Relaxed structures: P63/mmc Ti2AlC(0001) on Fddd TiSi2(111)

12 cells of Ti2AlC(0001) on 4 of TiSi2(111), with [11-20] along [01-1]; the film is strained by −2.2% and −5.0% in the plane and +1.9% along its normal. The learned potential PET-MAD placed the film on the substrate, for up to three pairs of terminations. DFT then relaxed up to 6 Å on each side of the interface, with the rest of the substrate held and the rest of the film rigid, and the same atoms of each slab alone.

The interface (24 Al, 24 C, 64 Si and 80 Ti atoms), relaxed in r2SCAN+rVV10:
192
Lattice="-3.557 4.729 0 -11.912 -9.4581 0 0 0 40.32" pbc="T T F"
Si -13.074 -5.489 6.55
Si -8.318 -5.489 6.55
Si -7.118 -0.76 6.55
Si -2.362 -0.76 6.55
Si -11.777 -7.425 7.129
Si -10.578 -2.695 7.129
Si -5.821 -2.695 7.129
Si -4.622 2.034 7.129
Ti -10.65 -5.149 7.473
Ti -9.451 -0.42 7.473
Ti -4.694 -0.42 7.473
Ti -3.495 4.309 7.473
Ti -13.033 -3.191 8.274
Ti -8.276 -3.191 8.274
Ti -7.077 1.538 8.274
Ti -2.32 1.538 8.274
Si -12.987 -5.703 8.885
Si -8.231 -5.703 8.885
Si -7.031 -0.974 8.885
Si -2.275 -0.974 8.885
Si -11.823 -8.519 9.615
Si -10.624 -3.79 9.615
Si -5.867 -3.79 9.615
Si -4.668 0.939 9.615
Si -10.694 -6.29 9.887
Si -9.494 -1.561 9.887
Si -4.738 -1.561 9.887
Si -3.538 3.168 9.887
Si -13.095 -4.315 10.861
Si -8.338 -4.315 10.861
Si -7.139 0.414 10.861
Si -2.382 0.414 10.861
Ti -13.037 -6.876 11.171
Ti -11.838 -2.147 11.171
Ti -7.081 -2.147 11.171
Ti -5.882 2.582 11.171
Ti -10.671 -4.947 12.078
Ti -9.471 -0.218 12.078
Ti -4.715 -0.218 12.078
Ti -3.515 4.511 12.078
Si -10.65 -7.469 12.402
Si -9.451 -2.74 12.402
Si -4.694 -2.74 12.402
Si -3.495 1.989 12.402
Si -13.028 -5.555 13.331
Si -8.272 -5.556 13.331
Si -7.072 -0.826 13.331
Si -2.316 -0.826 13.331
Si -11.891 -3.327 13.612
Si -7.135 -3.327 13.612
Si -5.935 1.402 13.612
Si -1.179 1.402 13.612
Si -10.712 -6.143 14.541
Si -9.513 -1.414 14.541
Si -4.756 -1.414 14.541
Si -3.557 3.315 14.541
Ti -14.249 -3.936 14.865
Ti -9.492 -3.936 14.865
Ti -8.293 0.793 14.865
Ti -3.536 0.793 14.865
Ti -13.123 -6.709 15.774
Ti -11.9 -2.004 15.793
Ti -7.09 -2.041 15.801
Ti -5.92 2.716 15.786
Si -11.853 -4.559 16.049
Si -1.155 0.188 16.02
Si -7.072 -4.588 16.111
Si -5.879 0.182 16.1
Si -10.756 -7.251 17.017
Si -4.643 -2.684 17.068
Si -9.483 -2.63 17.057
Si -3.557 2.178 17.067
Si -14.347 -5.061 17.343
Si -8.344 -0.442 17.316
Si -3.598 -0.38 17.318
Si -9.547 -5.111 17.402
Si -12.009 -3.222 18.016
Si -1.266 1.529 18.015
Si -7.198 -3.258 18.147
Si -5.868 1.513 18.267
Ti -5.95 -1.082 18.477
Ti -1.269 -0.924 18.638
Ti -12.029 -5.668 18.676
Ti -10.689 -1.078 18.666
Ti -10.87 -8.318 19.429
Ti -8.026 0.694 19.516
Ti -3.443 1.01 19.468
Ti -9.481 -3.754 19.555
Si -3.657 -1.616 20.017
Si -10.04 -6.033 20.143
Si -8.101 -1.764 20.105
Si -2.779 3.562 20.136
Si -13.116 -7.684 20.334
Si -11.972 -3.204 20.302
Si -6.773 -3.954 20.371
Si -5.53 0.283 20.456
Ti -13.529 -4.355 22.205
Ti -4.988 -3.019 22.214
Ti -9.58 -1.083 22.227
Ti -0.906 0.033 22.198
Ti -5.66 2.044 22.235
Ti -11.73 -6.711 22.264
Ti -8.859 -6.261 22.302
Ti -10.654 -3.947 22.295
Ti -6.805 -0.71 22.312
Ti -3.868 -0.304 22.306
Ti -7.888 -3.407 22.41
Ti -2.715 2.359 22.356
C -10.189 -7.351 23.446
C -11.987 -4.993 23.431
C -2.284 -0.984 23.429
C -6.977 1.018 23.445
C -13.063 -7.743 23.499
C -14.857 -5.368 23.476
C -9.133 -4.57 23.53
C -6.283 -4.113 23.485
C -10.884 -2.194 23.463
C -5.199 -1.353 23.469
C -4.091 1.372 23.495
C -8.087 -1.733 23.558
Ti -11.517 -8.394 24.634
Ti -13.302 -6.02 24.647
Ti -12.214 -3.274 24.638
Ti -3.624 -2.028 24.634
Ti -4.302 3.076 24.638
Ti -10.453 -5.649 24.661
Ti -7.565 -5.218 24.664
Ti -9.385 -2.842 24.694
Ti -6.494 -2.414 24.668
Ti -8.29 -0.027 24.656
Ti -5.424 0.336 24.655
Ti -2.504 0.686 24.652
Al -11.775 -6.677 26.957
Al -8.9 -6.283 26.957
Al -13.553 -4.313 26.957
Al -10.679 -3.919 26.957
Al -7.804 -3.525 26.957
Al -4.929 -3.131 26.957
Al -9.583 -1.16 26.957
Al -6.708 -0.766 26.957
Al -3.833 -0.372 26.957
Al -0.959 0.022 26.957
Al -5.612 1.992 26.957
Al -2.737 2.387 26.957
Ti -11.549 -8.379 29.237
Ti -13.327 -6.015 29.237
Ti -10.453 -5.621 29.237
Ti -7.578 -5.226 29.237
Ti -12.231 -3.256 29.237
Ti -9.357 -2.862 29.237
Ti -6.482 -2.468 29.237
Ti -3.607 -2.074 29.237
Ti -8.26 -0.103 29.237
Ti -5.386 0.291 29.237
Ti -2.511 0.685 29.237
Ti -4.29 3.049 29.237
C -13.102 -7.718 30.415
C -10.227 -7.324 30.415
C -14.88 -5.354 30.415
C -12.006 -4.96 30.415
C -9.131 -4.565 30.415
C -6.256 -4.171 30.415
C -10.91 -2.201 30.415
C -8.035 -1.807 30.415
C -5.16 -1.413 30.415
C -2.286 -1.019 30.415
C -6.939 0.952 30.415
C -4.064 1.346 30.415
Ti -11.779 -6.662 31.603
Ti -8.905 -6.268 31.603
Ti -13.558 -4.298 31.603
Ti -10.683 -3.904 31.603
Ti -7.809 -3.51 31.603
Ti -4.934 -3.116 31.603
Ti -9.587 -1.145 31.603
Ti -6.713 -0.751 31.603
Ti -3.838 -0.357 31.603
Ti -0.964 0.037 31.603
Ti -5.617 2.007 31.603
Ti -2.742 2.401 31.603
Al -11.552 -8.358 33.868
Al -13.331 -5.993 33.868
Al -10.456 -5.599 33.868
Al -7.582 -5.205 33.868
Al -12.235 -3.234 33.868
Al -9.36 -2.84 33.868
Al -6.486 -2.446 33.868
Al -3.611 -2.052 33.868
Al -8.264 -0.082 33.868
Al -5.389 0.312 33.868
Al -2.515 0.706 33.868
Al -4.293 3.071 33.868

The strained slab of P63/mmc Ti2AlC(0001) alone (24 Al, 24 C and 48 Ti atoms), relaxed in r2SCAN+rVV10:
96
Lattice="-3.557 4.729 0 -11.912 -9.4581 0 0 0 25.6" pbc="T T F"
Ti -11.811 -6.656 7.005
Ti -8.937 -6.262 7.005
Ti -13.59 -4.291 7.005
Ti -10.715 -3.897 7.005
Ti -7.84 -3.503 7.005
Ti -4.966 -3.109 7.005
Ti -9.619 -1.139 7.005
Ti -6.745 -0.745 7.005
Ti -3.87 -0.351 7.005
Ti -0.995 0.044 7.005
Ti -5.648 2.014 7.005
Ti -2.774 2.408 7.005
C -13.132 -7.71 8.174
C -10.257 -7.316 8.174
C -14.91 -5.346 8.174
C -12.036 -4.952 8.174
C -9.161 -4.557 8.174
C -6.287 -4.163 8.174
C -10.94 -2.193 8.174
C -8.065 -1.799 8.174
C -5.191 -1.405 8.174
C -2.316 -1.011 8.174
C -6.969 0.96 8.174
C -4.095 1.354 8.174
Ti -11.579 -8.371 9.367
Ti -13.357 -6.006 9.367
Ti -10.482 -5.612 9.367
Ti -7.608 -5.218 9.367
Ti -12.261 -3.248 9.367
Ti -9.386 -2.854 9.367
Ti -6.512 -2.46 9.367
Ti -3.637 -2.066 9.367
Ti -8.29 -0.095 9.367
Ti -5.416 0.299 9.367
Ti -2.541 0.693 9.367
Ti -4.32 3.057 9.367
Al -11.802 -6.687 11.667
Al -8.927 -6.293 11.667
Al -13.58 -4.323 11.667
Al -10.706 -3.929 11.667
Al -7.831 -3.535 11.667
Al -4.956 -3.14 11.667
Al -9.61 -1.17 11.667
Al -6.735 -0.776 11.667
Al -3.86 -0.382 11.667
Al -0.986 0.012 11.667
Al -5.639 1.983 11.667
Al -2.764 2.377 11.667
Ti -11.576 -8.389 13.947
Ti -13.354 -6.024 13.947
Ti -10.479 -5.63 13.947
Ti -7.605 -5.236 13.947
Ti -12.258 -3.266 13.947
Ti -9.383 -2.872 13.947
Ti -6.509 -2.478 13.947
Ti -3.634 -2.084 13.947
Ti -8.287 -0.113 13.947
Ti -5.413 0.281 13.947
Ti -2.538 0.675 13.947
Ti -4.317 3.039 13.947
C -13.129 -7.728 15.126
C -10.254 -7.334 15.126
C -14.907 -5.363 15.126
C -12.033 -4.969 15.126
C -9.158 -4.575 15.126
C -6.283 -4.181 15.126
C -10.937 -2.211 15.126
C -8.062 -1.817 15.126
C -5.187 -1.423 15.126
C -2.313 -1.028 15.126
C -6.966 0.942 15.126
C -4.091 1.336 15.126
Ti -11.806 -6.672 16.314
Ti -8.932 -6.278 16.314
Ti -13.585 -4.308 16.314
Ti -10.71 -3.914 16.314
Ti -7.836 -3.52 16.314
Ti -4.961 -3.126 16.314
Ti -9.614 -1.155 16.314
Ti -6.74 -0.761 16.314
Ti -3.865 -0.367 16.314
Ti -0.991 0.027 16.314
Ti -5.644 1.998 16.314
Ti -2.769 2.392 16.314
Al -11.579 -8.367 18.579
Al -13.358 -6.003 18.579
Al -10.483 -5.609 18.579
Al -7.609 -5.215 18.579
Al -12.262 -3.244 18.579
Al -9.387 -2.85 18.579
Al -6.512 -2.456 18.579
Al -3.638 -2.062 18.579
Al -8.291 -0.091 18.579
Al -5.416 0.303 18.579
Al -2.542 0.697 18.579
Al -4.32 3.061 18.579
